Relaxed crystal structures

BaZrO3 (Pm-3m), relaxed in r2SCANh:
{"group": "Pm-3m", "cell": {"a": 4.196}, "sites": [["Ba", "1a", 0, 0, 0], ["Zr", "1b", 0.5, 0.5, 0.5], ["O", "3c", 0, 0.5, 0.5]]}
